Relaxed point defects in ZnAlPS (R3m)

Each is one defect in a periodic cell, named by the atoms that it adds and removes. Nearby atoms may have rearranged, and its site needn't be the most stable one. Unless it was free, the lattice is the bulk crystal's, which may come from another functional.

V in place of one Al atom (Al11P12S12VZn12, charge -2, atomic moments summing to 2.7 μB), loosely relaxed in r2SCAN:
48
Lattice="-7.6941 2.2211 -6.256 -1.9235 -7.7738 -6.256 -9.6176 1.1105 6.256" pbc="T T T"
Zn -9.596 -5.552 -12.483
P -9.637 -5.57 -10.148
Al -9.615 -3.34 -9.426
S -13.496 -3.333 -7.155
S -5.735 -3.315 -7.153
S -3.836 -6.667 -7.109
S -9.619 -3.334 -7.125
S -7.69 -0.004 -7.113
Zn -7.658 -4.427 -6.282
Zn -9.617 -1.115 -6.257
Zn -15.433 -4.434 -6.247
Zn -11.578 -4.412 -6.231
P -7.639 -4.416 -3.991
P -15.397 -4.459 -3.909
P -11.591 -4.401 -3.931
P -3.824 -4.437 -3.935
P -17.327 -1.117 -3.909
P -13.461 -1.115 -3.935
P -9.619 -1.106 -3.927
P -5.75 -1.102 -3.933
P -11.534 2.211 -3.927
V -9.619 -5.556 -3.167
Al -13.435 -5.533 -3.175
Al -5.784 -5.539 -3.221
Al -15.379 -2.221 -3.205
Al -11.546 -2.241 -3.205
Al -7.686 -2.248 -3.221
Al -3.828 -2.216 -3.184
Al -13.48 1.109 -3.207
Al -9.625 1.102 -3.152
Al -5.772 1.109 -3.17
S -11.523 -2.209 -0.877
S -7.713 -2.248 -0.901
S -3.854 -2.228 -0.872
S -13.443 1.113 -0.879
S -9.614 1.113 -0.851
S -5.771 1.099 -0.87
S -9.643 -5.575 -0.777
Zn -9.629 -3.384 0.007
Zn -13.44 -3.323 -0.013
Zn -5.8 -3.346 -0.008
Zn -15.365 0.012 -0.011
Zn -11.539 0.001 0.015
Zn -7.688 -0.047 0.026
Zn -3.846 -0.001 -0.002
P -7.678 -0.068 2.326
P -11.531 0 2.348
Al -9.58 -1.102 3.078

V in place of one Al atom (Al11P12S12VZn12, charge -4, atomic moments summing to 2.1 μB), loosely relaxed in r2SCAN:
48
Lattice="-7.6941 2.2211 -6.256 -1.9235 -7.7738 -6.256 -9.6176 1.1105 6.256" pbc="T T T"
P -9.656 -5.611 -10.162
Al -9.632 -3.365 -9.456
S -13.483 -3.338 -7.211
S -9.633 -3.312 -7.166
S -5.701 -3.305 -7.213
S -3.815 -6.686 -7.145
S -7.711 -0.04 -7.095
Zn -15.399 -4.433 -6.308
Zn -7.631 -4.38 -6.309
Zn -9.658 -1.116 -6.258
Zn -19.179 -4.451 -6.249
Zn -11.574 -4.441 -6.238
P -15.379 -4.466 -3.967
P -7.722 -4.414 -4.023
P -17.353 -1.185 -3.959
P -13.419 -1.139 -3.976
P -11.578 2.201 -3.968
P -3.863 -4.473 -3.947
P -11.56 -4.445 -3.934
P -9.63 -1.16 -3.938
P -5.764 -1.118 -3.928
V -9.613 -5.734 -3.306
Al -5.853 -5.534 -3.28
Al -15.366 -2.218 -3.272
Al -13.443 -5.555 -3.229
Al -11.538 -2.285 -3.2
Al -7.69 -2.285 -3.171
Al -3.832 -2.235 -3.198
Al -13.476 1.058 -3.175
Al -9.682 1.059 -3.209
Al -5.74 1.113 -3.198
S -9.618 -5.599 -0.862
S -11.518 -2.259 -0.873
S -3.89 -2.252 -0.892
S -7.716 -2.208 -0.906
S -9.684 1.115 -0.928
S -5.678 1.16 -0.933
S -13.431 1.076 -0.848
Zn -9.528 -3.39 -0.062
Zn -5.888 -3.335 -0.059
Zn -13.444 -3.352 -0.03
Zn -15.368 0.003 -0.01
Zn -11.5 -0.032 0
Zn -3.849 -0.009 -0.041
Zn -7.67 1.23 0.504
P -7.705 -0.304 2.323
P -11.52 -0.043 2.34
Al -9.608 -1.214 3.094

V in place of one Al atom (Al11P12S12VZn12, charge -3, atomic moments summing to 2.9 μB), relaxed in r2SCAN:
48
Lattice="-7.6941 2.2211 -6.256 -1.9235 -7.7738 -6.256 -9.6176 1.1105 6.256" pbc="T T T"
P -9.644 -5.572 -10.148
Al -9.618 -3.337 -9.428
S -13.489 -3.329 -7.169
S -5.724 -3.306 -7.157
S -3.839 -6.668 -7.113
S -9.62 -3.341 -7.131
S -7.69 0.005 -7.111
Zn -7.652 -4.428 -6.271
Zn -9.615 -1.122 -6.262
Zn -19.204 -4.423 -6.233
Zn -15.397 -4.422 -6.225
Zn -11.582 -4.431 -6.244
P -11.556 -4.436 -3.961
P -7.684 -4.442 -3.989
P -15.387 -4.464 -3.883
P -3.835 -4.446 -3.939
P -17.325 -1.106 -3.876
P -13.453 -1.108 -3.941
P -9.626 -1.122 -3.931
P -5.764 -1.107 -3.936
P -11.553 2.214 -3.927
Al -13.408 -5.528 -3.186
Al -5.816 -5.527 -3.227
Al -11.546 -2.282 -3.214
Al -7.694 -2.281 -3.229
Al -15.366 -2.215 -3.208
Al -3.835 -2.219 -3.198
Al -13.518 1.13 -3.216
Al -9.639 1.094 -3.17
Al -5.771 1.107 -3.174
V -9.622 -5.558 -3.072
S -7.71 -2.253 -0.915
S -11.515 -2.218 -0.879
S -3.853 -2.228 -0.884
S -13.443 1.126 -0.881
S -9.623 1.098 -0.872
S -5.774 1.099 -0.877
S -9.606 -5.55 -0.691
Zn -9.607 -3.358 0.039
Zn -13.434 -3.322 -0.017
Zn -5.801 -3.346 -0.011
Zn -7.696 -0.054 0.015
Zn -15.359 0.022 -0.014
Zn -11.545 -0.005 0.01
Zn -3.85 0.002 0
P -11.535 -0.003 2.345
P -7.694 -0.021 2.296
Al -9.563 -1.081 3.072

V in place of one Al atom (Al11P12S12VZn12, charge -1, atomic moments summing to 2.3 μB), loosely relaxed in r2SCAN:
48
Lattice="-7.6941 2.2211 -6.256 -1.9235 -7.7738 -6.256 -9.6176 1.1105 6.256" pbc="T T T"
P -9.622 -5.561 -10.171
Al -9.611 -3.336 -9.425
S -3.839 -6.672 -7.114
S -13.477 -3.332 -7.144
S -9.615 -3.336 -7.124
S -5.76 -3.329 -7.131
S -7.693 0.004 -7.114
Zn -11.565 -4.436 -6.263
Zn -9.619 -1.117 -6.257
Zn -19.203 -4.428 -6.246
Zn -15.401 -4.44 -6.247
Zn -7.68 -4.436 -6.243
P -11.609 -4.372 -3.951
P -15.39 -4.444 -3.912
P -7.683 -4.439 -3.934
P -3.828 -4.443 -3.936
P -17.311 -1.119 -3.916
P -13.459 -1.112 -3.939
P -9.612 -1.111 -3.926
P -5.757 -1.102 -3.936
P -11.536 2.22 -3.928
V -9.676 -5.59 -3.188
Al -13.46 -5.535 -3.173
Al -5.777 -5.536 -3.201
Al -15.372 -2.215 -3.183
Al -11.548 -2.212 -3.184
Al -7.679 -2.241 -3.2
Al -3.837 -2.22 -3.182
Al -13.456 1.093 -3.182
Al -9.619 1.106 -3.173
Al -5.767 1.111 -3.169
S -11.532 -2.215 -0.868
S -7.701 -2.235 -0.887
S -3.845 -2.226 -0.874
S -13.45 1.111 -0.867
S -9.614 1.106 -0.869
S -5.766 1.111 -0.869
S -9.598 -5.549 -0.806
Zn -9.623 -3.354 0.002
Zn -13.455 -3.334 -0.011
Zn -5.788 -3.342 -0.011
Zn -15.38 0.004 -0.011
Zn -11.539 -0.003 0.004
Zn -7.692 -0.028 -0.006
Zn -3.849 -0.007 -0.004
P -7.663 -0.099 2.306
P -11.53 0.001 2.341
Al -9.595 -1.123 3.082

V in place of one Al atom (Al11P12S12VZn12, charge +1, atomic moments summing to 0.9 μB), loosely relaxed in r2SCAN:
48
Lattice="-7.6941 2.2211 -6.256 -1.9235 -7.7738 -6.256 -9.6176 1.1105 6.256" pbc="T T T"
P -9.604 -5.548 -10.19
Al -9.614 -3.326 -9.436
S -3.845 -6.665 -7.121
S -13.452 -3.338 -7.107
S -9.602 -3.331 -7.126
S -5.786 -3.341 -7.109
S -7.694 0.003 -7.12
Zn -11.517 -4.458 -6.312
Zn -7.703 -4.457 -6.282
Zn -3.861 -4.449 -6.258
Zn -13.456 -1.111 -6.258
Zn -9.624 -1.113 -6.27
Zn -5.783 -1.121 -6.258
Zn -15.341 -4.481 -6.238
P -11.514 -4.505 -3.956
P -15.372 -4.444 -3.917
P -7.693 -4.445 -3.895
P -3.851 -4.449 -3.931
P -17.302 -1.102 -3.922
P -13.47 -1.118 -3.928
P -9.623 -1.11 -3.939
P -5.773 -1.119 -3.931
P -11.541 2.212 -3.941
Al -13.47 -5.588 -3.161
Al -5.742 -5.583 -3.157
Al -15.388 -2.224 -3.166
Al -11.531 -2.217 -3.173
Al -7.703 -2.186 -3.158
Al -3.854 -2.231 -3.176
Al -13.452 1.111 -3.172
Al -9.611 1.112 -3.192
Al -5.761 1.104 -3.183
V -9.593 -5.543 -3.112
S -11.547 -2.235 -0.874
S -7.684 -2.21 -0.853
S -3.844 -2.228 -0.873
S -13.474 1.103 -0.873
S -9.619 1.103 -0.883
S -5.754 1.113 -0.874
S -9.582 -5.536 -0.845
Zn -7.686 0.023 -0.054
Zn -9.618 -3.277 0.012
Zn -11.549 -0.012 -0.023
Zn -3.847 -0.016 -0.017
Zn -0.037 -0.019 -0.001
P -11.555 -0.012 2.308
P -7.732 0.049 2.303
Al -9.648 -1.105 3.095

Li in place of one Al atom (Al11LiP12S12Zn12, charge -2), relaxed in r2SCAN:
48
Lattice="-7.6941 2.2211 -6.256 -1.9235 -7.7738 -6.256 -9.6176 1.1105 6.256" pbc="T T T"
P -9.643 -5.571 -10.156
Al -9.605 -3.342 -9.42
S -13.476 -3.338 -7.154
S -3.835 -6.671 -7.125
S -9.619 -3.343 -7.124
S -5.74 -3.318 -7.143
S -7.695 0.007 -7.125
Zn -9.61 -1.119 -6.263
Zn -19.188 -4.419 -6.238
Zn -15.435 -4.41 -6.248
Zn -11.578 -4.441 -6.212
Zn -7.667 -4.433 -6.228
P -7.679 -4.438 -3.951
P -11.529 -4.472 -3.927
P -15.388 -4.447 -3.909
P -3.824 -4.448 -3.932
P -17.313 -1.114 -3.908
P -13.445 -1.105 -3.942
P -9.618 -1.128 -3.932
P -5.759 -1.095 -3.932
P -11.556 2.222 -3.932
Al -13.426 -5.523 -3.2
Al -5.796 -5.515 -3.218
Al -11.549 -2.292 -3.219
Al -7.669 -2.269 -3.217
Al -15.365 -2.212 -3.195
Al -3.834 -2.218 -3.19
Al -13.527 1.13 -3.215
Al -9.647 1.09 -3.17
Al -5.769 1.119 -3.165
Li -9.586 -5.542 -3.081
S -11.524 -2.23 -0.883
S -7.697 -2.234 -0.896
S -3.848 -2.223 -0.878
S -13.46 1.121 -0.88
S -9.628 1.102 -0.874
S -5.776 1.107 -0.869
S -9.624 -5.56 -0.782
Zn -9.613 -3.394 0.008
Zn -5.794 -3.353 -0.018
Zn -13.442 -3.336 -0.014
Zn -15.379 0.017 -0.014
Zn -11.551 -0.011 -0.011
Zn -7.711 -0.04 0.042
Zn -3.847 0.01 -0.006
P -11.537 -0.002 2.327
P -7.709 0.018 2.327
Al -9.569 -1.097 3.056

Li in place of one Al atom (Al11LiP12S12Zn12, atomic moments summing to 1 μB), loosely relaxed in r2SCAN:
48
Lattice="-7.6941 2.2211 -6.256 -1.9235 -7.7738 -6.256 -9.6176 1.1105 6.256" pbc="T T T"
P -9.597 -5.547 -10.144
Al -9.618 -3.315 -9.422
S -3.821 -6.675 -7.09
S -13.477 -3.336 -7.138
S -9.604 -3.313 -7.131
S -5.749 -3.324 -7.134
S -7.687 0.023 -7.093
Zn -15.421 -4.426 -6.254
Zn -11.539 -4.432 -6.32
Zn -7.674 -4.436 -6.292
Zn -9.617 -1.099 -6.262
Zn -19.178 -4.413 -6.213
P -11.636 -4.395 -4.012
P -7.683 -4.444 -3.991
P -15.342 -4.451 -3.92
P -3.857 -4.448 -3.94
P -17.293 -1.071 -3.915
P -13.463 -1.114 -3.947
P -9.614 -1.103 -3.933
P -5.774 -1.127 -3.94
P -11.529 2.211 -3.934
Al -5.797 -5.565 -3.185
Al -15.378 -2.22 -3.176
Al -11.54 -2.21 -3.177
Al -7.712 -2.249 -3.185
Al -3.855 -2.232 -3.178
Al -13.458 1.103 -3.183
Al -9.61 1.11 -3.164
Al -5.751 1.092 -3.166
Al -13.449 -5.598 -3.125
Li -9.689 -5.594 -3.018
S -11.527 -2.226 -0.87
S -7.698 -2.241 -0.884
S -3.846 -2.223 -0.876
S -13.459 1.117 -0.874
S -9.618 1.106 -0.869
S -5.749 1.106 -0.875
S -9.613 -5.551 -0.769
Zn -7.685 -0.018 -0.057
Zn -9.612 -3.374 0.008
Zn -13.45 -3.329 -0.015
Zn -5.777 -3.342 -0.024
Zn -15.375 0.006 -0.016
Zn -11.548 -0.007 -0.02
Zn -3.837 -0.009 -0.007
P -7.693 -0.088 2.248
P -11.551 -0.013 2.319
Al -9.633 -1.076 3.126

Li in place of one Al atom (Al11LiP12S12Zn12, charge +2), relaxed in r2SCAN:
48
Lattice="-7.6941 2.2211 -6.256 -1.9235 -7.7738 -6.256 -9.6176 1.1105 6.256" pbc="T T T"
Zn -9.522 -5.491 -12.318
P -9.548 -5.506 -10.05
Al -9.512 -3.235 -9.456
S -3.712 -6.635 -7.155
S -13.519 -3.27 -7.159
S -9.678 -3.22 -7.172
S -7.605 0.112 -7.156
S -5.908 -3.405 -7.038
Zn -11.599 -4.396 -6.379
Zn -9.515 -1.014 -6.337
Zn -8.228 -4.742 -6.199
Zn -15.446 -4.452 -6.242
Zn -13.389 -1.061 -6.233
P -11.31 -4.432 -4.076
P -9.179 -5.294 -4.022
P -3.763 -4.352 -4.003
P -9.564 -1.06 -3.998
P -5.656 -1.075 -4.003
P -11.476 2.251 -3.997
P -15.249 -4.378 -3.929
P -13.409 -1.074 -3.903
P -17.191 -1.013 -3.927
Al -13.368 -5.519 -3.213
Al -11.445 -2.196 -3.172
Al -9.563 1.148 -3.168
Al -13.399 1.188 -3.173
Al -5.639 1.162 -3.201
Al -15.336 -2.186 -3.084
Al -3.758 -2.164 -3.148
Al -5.311 -5.717 -3.045
Al -7.612 -1.733 -3.045
Li -10.817 -6.242 -2.387
S -7.673 -2.29 -0.903
S -11.521 -2.208 -0.884
S -3.792 -2.183 -0.864
S -5.711 1.013 -0.918
S -13.451 1.134 -0.886
S -9.611 1.12 -0.887
S -9.603 -5.535 -0.662
Zn -13.508 -3.29 -0.095
Zn -7.69 -0.063 -0.124
Zn -15.377 -0.049 -0.095
Zn -3.722 0.05 -0.081
Zn -9.661 -3.363 0.015
Zn -11.539 0.012 -0.049
P -7.573 0.202 2.179
P -11.47 0.047 2.289
Al -9.545 -1.034 3.041

Li in place of one Al atom (Al11LiP12S12Zn12, charge +4), relaxed in r2SCAN:
48
Lattice="-7.6941 2.2211 -6.256 -1.9235 -7.7738 -6.256 -9.6176 1.1105 6.256" pbc="T T T"
P -9.578 -5.525 -10.096
Al -9.568 -3.265 -9.465
S -3.766 -6.626 -7.183
S -5.68 -3.275 -7.161
S -7.624 0.062 -7.185
S -13.382 -3.281 -7.08
S -9.57 -3.253 -7.134
Zn -7.626 -4.398 -6.901
Zn -15.345 -4.438 -6.363
Zn -11.43 -4.462 -6.256
Zn -9.524 -1.025 -6.301
Zn -7.74 2.204 -6.092
P -15.381 -4.354 -4.033
P -3.788 -4.347 -3.986
P -17.237 -1.141 -4.029
P -13.381 -1.056 -3.95
P -9.574 -1.087 -3.974
P -5.666 -1.096 -3.987
P -11.507 2.258 -3.976
P -11.411 -4.472 -3.899
Al -13.533 -5.477 -3.263
P -9.457 -5.454 -3.287
Al -15.288 -2.159 -3.223
Al -9.601 1.128 -3.171
Al -5.691 1.13 -3.208
Al -11.466 -2.176 -3.144
Al -3.755 -2.16 -3.137
Al -13.394 1.163 -3.143
Al -5.278 -5.742 -2.997
Al -7.618 -1.689 -2.996
S -9.586 -5.529 -1.069
S -11.493 -2.17 -0.872
S -3.759 -2.163 -0.864
S -13.401 1.136 -0.87
S -9.582 1.138 -0.875
S -5.693 1.12 -0.878
S -7.618 -2.17 -0.824
Zn -13.387 -3.317 -0.061
Zn -9.6 -3.289 -0.103
Zn -15.342 0.067 -0.062
Zn -5.647 -3.253 -0.009
Zn -11.489 0.036 -0.006
Zn -3.738 0.048 -0.047
Zn -7.668 0.11 0.002
P -11.467 0.05 2.323
P -7.661 0.136 2.357
Al -9.592 -1.199 2.992
Li -9.549 1.15 3.938

Li in place of one Al atom (Al11LiP12S12Zn12, charge -1, atomic moments summing to 0.5 μB), relaxed in r2SCAN:
48
Lattice="-7.6941 2.2211 -6.256 -1.9235 -7.7738 -6.256 -9.6176 1.1105 6.256" pbc="T T T"
P -9.628 -5.57 -10.148
Al -9.623 -3.338 -9.423
S -3.823 -6.679 -7.116
S -13.481 -3.352 -7.136
S -9.631 -3.332 -7.128
S -5.761 -3.336 -7.135
S -7.686 0.013 -7.117
Zn -7.698 -4.457 -6.315
Zn -9.605 -1.111 -6.266
Zn -19.184 -4.422 -6.224
Zn -15.431 -4.439 -6.23
Zn -11.569 -4.446 -6.227
P -7.629 -4.415 -4.011
P -15.37 -4.477 -3.899
P -3.864 -4.453 -3.938
P -11.505 -4.439 -3.939
P -17.321 -1.093 -3.897
P -13.468 -1.124 -3.938
P -9.644 -1.116 -3.934
P -5.777 -1.139 -3.938
P -11.55 2.184 -3.933
Al -5.791 -5.596 -3.175
Al -13.402 -5.539 -3.179
Al -11.567 -2.269 -3.197
Al -15.391 -2.234 -3.192
Al -7.732 -2.233 -3.173
Al -3.84 -2.229 -3.177
Al -13.509 1.095 -3.195
Al -9.626 1.094 -3.157
Al -5.77 1.091 -3.167
Li -9.648 -5.58 -3.006
S -11.536 -2.23 -0.871
S -7.707 -2.245 -0.877
S -3.85 -2.233 -0.872
S -13.458 1.104 -0.869
S -9.623 1.097 -0.863
S -5.77 1.08 -0.872
S -9.607 -5.555 -0.746
Zn -9.629 -3.382 0.027
Zn -5.789 -3.358 -0.014
Zn -13.452 -3.343 -0.02
Zn -15.382 0.004 -0.021
Zn -11.546 -0.015 -0.003
Zn -7.706 -0.038 0.028
Zn -3.832 -0.005 -0.009
P -11.532 -0.005 2.335
P -7.663 0.013 2.317
Al -9.565 -1.078 3.077

Li in place of one Al atom (Al11LiP12S12Zn12, charge +1, atomic moments summing to 1.5 μB), loosely relaxed in r2SCAN:
48
Lattice="-7.6941 2.2211 -6.256 -1.9235 -7.7738 -6.256 -9.6176 1.1105 6.256" pbc="T T T"
P -9.595 -5.553 -10.169
Al -9.622 -3.336 -9.42
S -3.832 -6.675 -7.077
S -13.475 -3.337 -7.102
S -9.613 -3.32 -7.12
S -5.771 -3.343 -7.101
S -7.687 0.002 -7.079
Zn -7.708 -4.46 -6.296
Zn -19.17 -4.416 -6.25
Zn -15.443 -4.419 -6.279
Zn -11.532 -4.443 -6.316
Zn -13.462 -1.12 -6.263
Zn -9.622 -1.103 -6.244
P -7.596 -4.395 -3.967
P -11.738 -4.335 -4
P -15.378 -4.449 -3.937
P -3.845 -4.44 -3.93
P -17.301 -1.118 -3.938
P -13.479 -1.131 -3.93
P -9.611 -1.104 -3.915
P -5.757 -1.129 -3.93
P -11.524 2.208 -3.916
Li -9.685 -5.602 -3.236
Al -3.848 -2.234 -3.154
Al -9.6 1.111 -3.159
Al -5.766 1.089 -3.163
Al -13.503 -5.601 -3.102
Al -5.754 -5.578 -3.145
Al -15.394 -2.238 -3.15
Al -11.535 -2.172 -3.129
Al -7.698 -2.208 -3.144
Al -13.409 1.073 -3.129
S -9.618 -5.564 -0.897
S -3.846 -2.23 -0.856
S -9.61 1.107 -0.854
S -5.751 1.095 -0.863
S -11.529 -2.225 -0.842
S -7.695 -2.242 -0.845
S -13.453 1.107 -0.842
Zn -7.685 -0.005 -0.061
Zn -9.615 -3.406 -0.025
Zn -13.456 -3.334 -0.004
Zn -15.377 -0.008 -0.004
Zn -11.537 -0.007 0.006
Zn -3.836 -0.023 0.011
P -7.69 -0.243 2.255
P -11.54 -0.012 2.339
Al -9.668 -1.14 3.152

Li in place of one Al atom (Al11LiP12S12Zn12, charge +3, atomic moments summing to 0.5 μB), relaxed in r2SCAN:
48
Lattice="-7.6941 2.2211 -6.256 -1.9235 -7.7738 -6.256 -9.6176 1.1105 6.256" pbc="T T T"
Zn -9.46 -5.457 -12.301
P -9.572 -5.523 -10.046
Al -9.546 -3.256 -9.441
S -3.709 -6.645 -7.161
S -7.617 0.121 -7.158
S -13.459 -3.279 -7.123
S -5.743 -3.31 -7.106
S -9.608 -3.243 -7.124
Zn -7.714 -4.451 -6.763
Zn -15.426 -4.429 -6.281
Zn -11.532 -4.438 -6.337
Zn -9.509 -1.001 -6.317
P -11.412 -4.47 -4.008
P -15.32 -4.377 -3.955
P -3.779 -4.36 -3.99
P -17.228 -1.073 -3.954
P -9.577 -1.083 -3.988
P -5.674 -1.085 -3.991
P -11.503 2.248 -3.989
P -9.382 -5.41 -3.893
P -13.395 -1.068 -3.936
Al -13.467 -5.525 -3.221
Al -15.311 -2.169 -3.178
Al -11.46 -2.202 -3.164
Al -9.598 1.127 -3.173
Al -5.672 1.141 -3.185
Al -13.413 1.176 -3.163
Al -3.77 -2.17 -3.145
Al -5.299 -5.741 -3.02
Al -7.626 -1.713 -3.017
Li -11.113 -6.4 -2.3
S -11.496 -2.197 -0.881
S -7.647 -2.238 -0.864
S -3.773 -2.176 -0.867
S -13.426 1.147 -0.881
S -9.604 1.122 -0.886
S -5.691 1.079 -0.868
S -9.572 -5.52 -0.822
Zn -13.406 -3.329 -0.075
Zn -7.689 0.012 -0.079
Zn -3.7 0.043 -0.062
Zn -15.364 0.06 -0.075
Zn -9.632 -3.362 -0.024
Zn -5.669 -3.273 -0.003
Zn -11.526 0.015 -0.033
P -7.656 0.136 2.249
P -11.488 0.033 2.3
Al -9.594 -1.115 3.037
